Relaxed structures from a DFT study of interstitial H at the coherent twin boundary on (111) in ZnSe (F-43m)

They can include metastable forms and reference structures, such as a clean host or a free molecule. Learned potentials proposed many of the starting structures, and made any amorphous part.

A guest at one site (HSe120Zn120, charge +1), relaxed in r2SCAN:
241
Lattice="12.0207 -6.9402 0 0 13.8803 0 0 0 32.7394" pbc="T T T"
Se 10.014 -3.465 2.43
Se 0.001 0.002 2.43
Se 4.008 0.003 2.441
Se 8.015 0.002 2.43
Se 12.017 0.004 2.43
Se 2.006 3.471 2.441
Se 6.01 3.471 2.441
Se 10.023 3.475 2.43
Se 4.008 6.942 2.43
Se 8.02 6.945 2.43
Se 2.005 10.407 2.43
Se 6.011 10.407 2.43
Zn 8.015 -4.625 3.242
Zn 12.014 -4.624 3.227
Zn 6.015 -1.162 3.227
Zn 10.017 -1.154 3.24
Zn 4.008 2.315 3.241
Zn 8.023 2.316 3.227
Zn 2 5.791 3.227
Zn 6.016 5.791 3.227
Zn 10.02 5.786 3.24
Zn 0.001 9.255 3.242
Zn 4.008 9.254 3.24
Zn 2.002 12.719 3.227
Se 8.015 -4.625 5.705
Se 12.004 -4.617 5.689
Se 6.014 -1.175 5.689
Se 10.013 -1.152 5.703
Se 4.008 2.315 5.741
Se 8.033 2.323 5.689
Se 1.988 5.797 5.689
Se 6.028 5.797 5.689
Se 10.024 5.788 5.703
Se 4.008 9.249 5.703
Se 0.001 9.255 5.705
Se 2.003 12.706 5.689
Zn 8.02 -2.317 6.523
Zn 12.015 -2.307 6.509
Zn 1.955 1.13 6.465
Zn 6.061 1.13 6.465
Zn 10.025 1.157 6.523
Zn 8.022 4.633 6.509
Zn 12.017 4.624 6.523
Zn 4.008 4.686 6.465
Zn 2.003 8.105 6.523
Zn 6.014 8.105 6.523
Zn 10.012 8.097 6.523
Zn 4.008 11.56 6.509
Se 10.019 -5.778 8.991
Se 8.012 -2.313 8.991
Se 12.004 -2.301 8.978
Se 1.946 1.125 8.958
Se 6.07 1.125 8.958
Se 10.018 1.162 8.991
Zn 4.008 2.315 8.97
Se 8.032 4.639 8.978
Se 4.008 4.696 8.959
Se 2.002 8.096 8.991
Se 6.014 8.096 8.991
Se 4.008 11.549 8.978
Se 0.005 11.568 8.991
Zn 8.015 -4.625 9.815
Zn 11.993 -4.589 9.815
Zn 5.995 -1.198 9.815
Zn 10.002 -1.146 9.82
Zn 8.044 2.351 9.815
Zn 1.959 5.792 9.815
Zn 6.057 5.792 9.815
Zn 10.034 5.794 9.82
Zn 4.008 9.237 9.82
Zn 0.001 9.255 9.815
Zn 2.021 12.682 9.815
H 4.008 2.316 11.158
Se 8.015 -4.625 12.267
Se 12.01 -4.629 12.266
Se 6.021 -1.163 12.266
Se 10.017 -1.154 12.27
Se 8.026 2.311 12.266
Se 2.002 5.797 12.266
Se 6.014 5.797 12.266
Se 10.019 5.786 12.27
Se 0.001 9.255 12.267
Se 4.008 9.254 12.27
Se 1.995 12.718 12.266
Se 4.008 2.315 12.629
Zn 10.005 -3.463 13.102
Zn 8.022 -0.002 13.109
Zn 12.011 0.011 13.102
Zn 10.032 3.477 13.102
Zn 12.015 6.938 13.109
Zn 4.008 6.95 13.109
Zn 8.026 6.951 13.102
Zn 2.002 10.398 13.102
Zn 6.014 10.398 13.102
Zn 4.008 -0.151 13.175
Zn 1.872 3.549 13.174
Zn 6.144 3.549 13.175
Se 12.019 -6.94 15.549
Se 6.011 -3.47 15.547
Se 10.017 -3.467 15.547
Se 8.018 0 15.549
Se 10.02 3.473 15.547
Se 0 6.943 15.547
Se 4.008 6.945 15.549
Se 8.017 6.943 15.547
Se 2.005 10.41 15.547
Se 4.008 -0.013 15.596
Se 1.992 3.479 15.596
Se 6.024 3.479 15.596
Zn 10.016 -5.779 16.378
Zn 8.013 -2.315 16.378
Zn 11.998 -2.298 16.401
Zn 1.989 1.15 16.395
Zn 6.027 1.15 16.395
Zn 10.02 1.162 16.378
Zn 4.008 4.647 16.395
Zn 8.038 4.642 16.401
Zn 2.001 8.099 16.378
Zn 6.015 8.099 16.378
Zn 4.008 11.541 16.401
Zn 0.003 11.565 16.378
Se 10.019 -5.781 18.821
Se 8.014 -2.312 18.821
Se 12.016 -2.308 18.837
Se 2.003 1.157 18.833
Se 6.013 1.157 18.833
Se 10.018 1.159 18.821
Se 4.008 4.631 18.833
Se 8.021 4.632 18.837
Se 2.004 8.098 18.821
Se 6.012 8.098 18.821
Se 0.002 11.568 18.821
Se 4.008 11.562 18.837
Zn 8.015 -4.625 19.645
Zn 0.001 9.255 19.645
Zn 12.018 -4.625 19.651
Zn 6.013 -1.159 19.651
Zn 10.011 -1.151 19.652
Zn 4.008 2.315 19.651
Zn 8.019 2.316 19.651
Zn 2.002 5.789 19.651
Zn 6.014 5.789 19.651
Zn 10.025 5.789 19.652
Zn 4.008 9.247 19.652
Zn 2.003 12.722 19.651
Se 8.015 -4.625 22.09
Se 2.004 -1.156 22.095
Se 6.012 -1.156 22.095
Se 10.016 -1.154 22.095
Se 0 2.315 22.095
Se 4.008 2.315 22.094
Se 8.016 2.315 22.095
Se 2.004 5.786 22.095
Se 6.012 5.786 22.095
Se 10.021 5.787 22.095
Se 0.001 9.255 22.09
Se 4.008 9.253 22.095
Zn 6.011 -3.47 22.917
Zn 10.017 -3.468 22.917
Zn 0.002 0.002 22.921
Zn 4.008 0.001 22.917
Zn 8.014 0.002 22.921
Zn 2.004 3.472 22.917
Zn 6.012 3.472 22.917
Zn 10.019 3.472 22.917
Zn 0 6.943 22.917
Zn 4.008 6.941 22.921
Zn 8.016 6.943 22.917
Zn 2.004 10.411 22.917
Se 6.011 -3.468 25.371
Se 10.018 -3.468 25.371
Se 0.001 0.002 25.374
Se 4.008 0.002 25.371
Se 8.015 0.002 25.374
Se 2.005 3.472 25.371
Se 6.011 3.472 25.371
Se 10.018 3.472 25.371
Se 0.001 6.942 25.371
Se 4.008 6.942 25.374
Se 8.015 6.942 25.371
Se 2.004 10.412 25.371
Zn 8.015 -4.625 26.187
Zn 2.005 -1.155 26.188
Zn 6.011 -1.155 26.188
Zn 10.019 -1.155 26.188
Zn 0.001 2.316 26.188
Zn 4.008 2.315 26.188
Zn 8.015 2.316 26.188
Zn 2.004 5.785 26.188
Zn 6.012 5.785 26.188
Zn 10.018 5.785 26.188
Zn 0.001 9.255 26.187
Zn 4.008 9.256 26.188
Se 8.015 -4.625 28.638
Se 2.005 -1.155 28.64
Se 6.011 -1.154 28.64
Se 10.019 -1.156 28.64
Se 0.002 2.315 28.64
Se 4.008 2.315 28.639
Se 8.014 2.315 28.64
Se 2.005 5.785 28.64
Se 6.011 5.785 28.64
Se 10.017 5.785 28.64
Se 0.001 9.255 28.638
Se 4.008 9.257 28.64
Zn 10.018 -5.782 29.447
Zn 8.015 -2.311 29.447
Zn 2.005 1.159 29.45
Zn 6.011 1.159 29.45
Zn 10.018 1.159 29.447
Zn 4.008 4.628 29.45
Zn 2.005 8.099 29.447
Zn 6.011 8.099 29.447
Zn 0.001 11.569 29.447
Zn 4.008 -2.31 29.451
Zn 0.002 4.628 29.451
Zn 8.014 4.628 29.451
Se 10.019 -5.781 31.904
Se 4.008 -2.31 31.909
Se 8.014 -2.311 31.904
Se 2.005 1.159 31.907
Se 6.011 1.159 31.907
Se 10.018 1.159 31.904
Se 0.003 4.628 31.909
Se 4.008 4.628 31.907
Se 8.013 4.628 31.909
Se 2.004 8.098 31.904
Se 6.012 8.098 31.904
Se 0.002 11.569 31.904
Zn 6.012 -3.47 32.71
Zn 10.017 -3.467 32.71
Zn 0 0.001 32.71
Zn 4.008 0.004 32.716
Zn 8.016 0.001 32.709
Zn 2.007 3.471 32.716
Zn 6.009 3.471 32.716
Zn 10.02 3.473 32.71
Zn 0 6.943 32.71
Zn 4.008 6.943 32.71
Zn 8.016 6.943 32.71
Zn 2.005 10.41 32.71
